Relaxed crystal structures

LuCuO3 (Pnma), relaxed in r2SCAN+U+rVV10:
{"group": "Pnma", "cell": {"a": 6.115, "b": 6.866, "c": 5.106}, "sites": [["Lu", "4c", 0.1041, 0.25, 0.4751], ["Cu", "4a", 0, 0, 0], ["O", "4c", 0.449, 0.25, 0.6295], ["O", "8d", 0.1548, 0.5526, 0.7013]]}

Ra2CuO2Cl (R-3m), relaxed in r2SCAN+U+rVV10:
{"group": "R-3m", "cell": {"a": 4.398, "c": 28.682}, "sites": [["Ra", "6c", 0, 0, 0.2457], ["Cu", "3a", 0, 0, 0], ["O", "6c", 0, 0, 0.0627], ["Cl", "3b", 0, 0, 0.5]]}

Nd4Cu2O7 (C2/m), relaxed in r2SCAN+U+rVV10:
{"group": "C2/m", "cell": {"a": 12.659, "b": 3.777, "c": 8.462, "beta": 109.72}, "sites": [["Nd", "4i", 0.3417, 0, 0.6822], ["Nd", "4i", 0.3586, 0, 0.1664], ["Cu", "2a", 0, 0, 0], ["Cu", "2c", 0, 0, 0.5], ["O", "2b", 0, 0.5, 0], ["O", "4i", 0.0103, 0, 0.2904], ["O", "4i", 0.2525, 0, 0.8805], ["O", "4i", 0.2765, 0, 0.3852]]}

Cu2CdO4 (I41/a), relaxed in r2SCAN+U+rVV10:
{"group": "I4_1/a", "origin": 2, "cell": {"a": 5.615, "c": 9.351}, "sites": [["Cu", "8c", 0, 0, 0], ["Cd", "4b", 0, 0.25, 0.625], ["O", "16f", 0.1409, 0.0309, 0.8243]]}
